Relaxed structures from a DFT study of these cases:
- Re (P63/mmc)
- pseudomorphic Re on Pd(111)

They can include metastable forms and reference structures, such as a clean host or a free molecule. Learned potentials proposed many of the starting structures, and made any amorphous part.

Whole layers (Pd8Re, net moment 2.6 μB), relaxed in r2SCAN+rVV10 with the first 2 atoms held:
9
Lattice="2.7509 0 0 1.3755 2.3824 0 0 0 37.7" pbc="T T F"
Pd 1.375 0.794 2
Pd 2.751 1.588 4.246
Pd 0 0 6.485
Pd 1.375 0.794 8.733
Pd 2.75 1.589 10.982
Pd 2.75 0.001 13.236
Pd 1.375 0.795 15.503
Pd 2.75 1.589 17.784
Re 2.75 0.001 19.916

Whole layers (Pd8Re, net moment 2.7 μB), relaxed in r2SCAN+rVV10 with the first 2 atoms held:
9
Lattice="2.7509 0 0 1.3755 2.3824 0 0 0 37.7" pbc="T T F"
Pd 1.375 0.794 2
Pd 2.751 1.588 4.246
Pd 1.375 2.382 6.485
Pd 1.375 0.793 8.733
Pd 2.75 1.587 10.982
Pd 4.125 2.381 13.235
Pd 1.374 0.792 15.499
Pd 2.749 1.586 17.791
Re 1.374 0.792 19.927

Whole layers (Pd8Re), relaxed in PBEsol with the first 2 atoms held:
9
Lattice="2.7403 0 0 1.3701 2.3732 0 0 0 37.5545" pbc="T T F"
Pd 1.37 0.791 1.992
Pd 2.74 1.582 4.23
Pd 0 0 6.459
Pd 1.37 0.791 8.693
Pd 2.74 1.582 10.929
Pd 2.74 0 13.174
Pd 1.37 0.791 15.426
Pd 2.74 1.582 17.699
Re 2.74 0 19.826

Whole layers (Pd8Re, net moment 0.3 μB), relaxed in rev-vdW-DF2 with the first 2 atoms held:
9
Lattice="2.769 0 0 1.3845 2.3981 0 0 0 37.9481" pbc="T T F"
Pd 1.385 0.799 2.013
Pd 2.769 1.599 4.274
Pd 0 0 6.527
Pd 1.384 0.799 8.784
Pd 2.769 1.599 11.044
Pd 2.769 0 13.312
Pd 1.384 0.799 15.59
Pd 2.769 1.599 17.884
Re 0 0 20.024

Whole layers (Pd8Re, net moment 1.9 μB), relaxed in RPBE with the first 2 atoms held:
9
Lattice="2.8144 0 0 1.4072 2.4373 0 0 0 38.5694" pbc="T T F"
Pd 1.407 0.812 2.046
Pd 2.814 1.625 4.344
Pd 1.408 2.437 6.632
Pd 1.41 0.811 8.929
Pd 2.818 1.623 11.227
Pd 1.412 2.434 13.533
Pd 1.413 0.809 15.85
Pd 2.821 1.621 18.186
Re 1.413 2.434 20.329

Whole layers (Pd8Re2, net moment 3 μB), relaxed in r2SCAN+rVV10 with the first 2 atoms held:
10
Lattice="2.7509 0 0 1.3755 2.3824 0 0 0 37.7" pbc="T T F"
Pd 1.375 0.794 2
Pd 2.751 1.588 4.246
Pd 2.75 0.001 6.486
Pd 1.373 0.795 8.734
Pd 2.748 1.59 10.983
Pd 2.747 0.002 13.233
Pd 1.371 0.795 15.493
Pd 2.747 1.589 17.771
Re 4.123 2.382 20.035
Re 1.373 0.793 22.118

Whole layers (Pd8Re2, net moment 2.9 μB), relaxed in r2SCAN+rVV10 with the first 2 atoms held:
10
Lattice="2.7509 0 0 1.3755 2.3824 0 0 0 37.7" pbc="T T F"
Pd 1.375 0.794 2
Pd 2.751 1.588 4.246
Pd 0.001 0 6.486
Pd 1.377 0.794 8.735
Pd 2.753 1.589 10.983
Pd 0.002 0 13.235
Pd 1.378 0.795 15.497
Pd 2.753 1.589 17.784
Re 0.002 0 20.005
Re 2.753 1.589 22.063

Whole layers (Pd8Re2), relaxed in PBEsol with the first 2 atoms held:
10
Lattice="2.7403 0 0 1.3701 2.3732 0 0 0 37.5545" pbc="T T F"
Pd 1.37 0.791 1.992
Pd 2.74 1.582 4.23
Pd 0 0 6.459
Pd 1.371 0.791 8.694
Pd 2.742 1.582 10.928
Pd 0.001 0 13.169
Pd 1.372 0.791 15.417
Pd 2.742 1.582 17.693
Re 0.002 0 19.91
Re 2.743 1.582 21.974

Whole layers (Pd8Re2, net moment 0.4 μB), relaxed in rev-vdW-DF2 with the first 2 atoms held:
10
Lattice="2.769 0 0 1.3845 2.3981 0 0 0 37.9481" pbc="T T F"
Pd 1.385 0.799 2.013
Pd 2.769 1.599 4.274
Pd 0 0 6.527
Pd 1.385 0.799 8.785
Pd 2.769 1.599 11.042
Pd 0 0 13.307
Pd 1.385 0.799 15.579
Pd 2.77 1.599 17.879
Re 0 0 20.109
Re 2.769 1.599 22.177

Whole layers (Pd8Re2, net moment 2 μB), relaxed in RPBE with the first 2 atoms held:
10
Lattice="2.8144 0 0 1.4072 2.4373 0 0 0 38.5694" pbc="T T F"
Pd 1.407 0.812 2.046
Pd 2.814 1.625 4.344
Pd 0 0 6.633
Pd 1.407 0.812 8.93
Pd 2.814 1.625 11.227
Pd 2.814 0 13.53
Pd 1.406 0.812 15.841
Pd 2.813 1.625 18.184
Re 4.221 2.437 20.427
Re 2.813 1.625 22.489

Whole layers (Pd8Re3, net moment 2.7 μB), relaxed in r2SCAN+rVV10 with the first 2 atoms held:
11
Lattice="2.7509 0 0 1.3755 2.3824 0 0 0 37.7" pbc="T T F"
Pd 1.375 0.794 2
Pd 2.751 1.588 4.246
Pd 1.375 2.381 6.486
Pd 1.374 0.792 8.734
Pd 2.749 1.585 10.982
Pd 1.373 2.378 13.238
Pd 1.373 0.789 15.503
Pd 2.748 1.582 17.79
Re 1.373 2.376 19.953
Re 2.748 1.582 22.2
Re 1.373 2.376 24.32

Whole layers (Pd8Re3, net moment 2.7 μB), relaxed in r2SCAN+rVV10 with the first 2 atoms held:
11
Lattice="2.7509 0 0 1.3755 2.3824 0 0 0 37.7" pbc="T T F"
Pd 1.375 0.794 2
Pd 2.751 1.588 4.246
Pd 0.001 0.001 6.486
Pd 1.377 0.796 8.734
Pd 2.753 1.591 10.982
Pd 0.003 0.004 13.237
Pd 1.379 0.799 15.503
Pd 2.755 1.594 17.794
Re 0.004 0.006 19.951
Re 2.755 1.595 22.187
Re 1.38 0.801 24.317

Whole layers (Pd8Re3), relaxed in PBEsol with the first 2 atoms held:
11
Lattice="2.7403 0 0 1.3701 2.3732 0 0 0 37.5545" pbc="T T F"
Pd 1.37 0.791 1.992
Pd 2.74 1.582 4.23
Pd 0 0 6.459
Pd 1.371 0.791 8.694
Pd 2.741 1.582 10.928
Pd 1.371 2.372 13.174
Pd 1.37 0.789 15.425
Pd 2.739 1.579 17.707
Re 1.368 2.369 19.859
Re 2.738 1.578 22.095
Re 1.368 0.787 24.228

Whole layers (Pd8Re3, net moment 0.5 μB), relaxed in rev-vdW-DF2 with the first 2 atoms held:
11
Lattice="2.769 0 0 1.3845 2.3981 0 0 0 37.9481" pbc="T T F"
Pd 1.385 0.799 2.013
Pd 2.769 1.599 4.274
Pd 0 0 6.527
Pd 1.385 0.799 8.785
Pd 2.769 1.598 11.043
Pd 1.384 2.398 13.311
Pd 1.384 0.799 15.587
Pd 2.769 1.598 17.891
Re 1.384 2.398 20.056
Re 2.769 1.598 22.299
Re 1.384 0.799 24.437

Whole layers (Pd8Re3, net moment 2 μB), relaxed in RPBE with the first 2 atoms held:
11
Lattice="2.8144 0 0 1.4072 2.4373 0 0 0 38.5694" pbc="T T F"
Pd 1.407 0.812 2.046
Pd 2.814 1.625 4.344
Pd 1.406 2.434 6.632
Pd 1.405 0.808 8.929
Pd 2.811 1.619 11.226
Pd 1.404 2.43 13.531
Pd 1.403 0.805 15.847
Pd 2.811 1.617 18.194
Re 1.404 2.43 20.369
Re 2.811 1.617 22.613
Re 1.404 0.805 24.747

Whole layers (Pd8Re, net moment 2.3 μB), relaxed in r2SCAN+rVV10 with the first 2 atoms held:
9
Lattice="2.7509 0 0 1.3755 2.3824 0 0 0 37.7" pbc="T T F"
Pd 1.375 0.794 2
Pd 2.751 1.588 4.246
Pd 0 0 6.485
Pd 1.375 0.794 8.733
Pd 2.751 1.589 10.987
Pd 2.75 0 13.254
Pd 1.375 0.794 15.544
Re 2.75 1.589 17.7
Pd 2.75 0 19.891

Whole layers (Pd8Re, net moment 2.3 μB), relaxed in r2SCAN+rVV10 with the first 2 atoms held:
9
Lattice="2.7509 0 0 1.3755 2.3824 0 0 0 37.7" pbc="T T F"
Pd 1.375 0.794 2
Pd 2.751 1.588 4.246
Pd 0 0 6.484
Pd 1.375 0.794 8.732
Pd 2.751 1.588 10.985
Pd 0 0 13.252
Pd 1.375 0.794 15.547
Re 2.751 1.588 17.682
Pd 1.375 0.794 19.847

Whole layers (Pd8Re), relaxed in PBEsol with the first 2 atoms held:
9
Lattice="2.7403 0 0 1.3701 2.3732 0 0 0 37.5545" pbc="T T F"
Pd 1.37 0.791 1.992
Pd 2.74 1.582 4.23
Pd 0 0 6.458
Pd 1.37 0.791 8.693
Pd 2.74 1.582 10.935
Pd 0 0 13.187
Pd 1.37 0.791 15.474
Re 2.74 1.582 17.604
Pd 1.37 0.791 19.763

Whole layers (Pd8Re), relaxed in rev-vdW-DF2 with the first 2 atoms held:
9
Lattice="2.769 0 0 1.3845 2.3981 0 0 0 37.9481" pbc="T T F"
Pd 1.385 0.799 2.013
Pd 2.769 1.599 4.274
Pd 0 0 6.526
Pd 1.385 0.799 8.784
Pd 2.769 1.599 11.049
Pd 0 0 13.325
Pd 1.385 0.799 15.634
Re 2.769 1.599 17.776
Pd 1.385 0.799 19.947

Whole layers (Pd8Re, net moment 1.6 μB), relaxed in RPBE with the first 2 atoms held:
9
Lattice="2.8144 0 0 1.4072 2.4373 0 0 0 38.5694" pbc="T T F"
Pd 1.407 0.812 2.046
Pd 2.814 1.625 4.344
Pd 0 0 6.631
Pd 1.407 0.812 8.928
Pd 2.814 1.625 11.231
Pd 0 0 13.548
Pd 1.407 0.812 15.902
Re 2.815 1.625 18.051
Pd 1.407 0.812 20.229
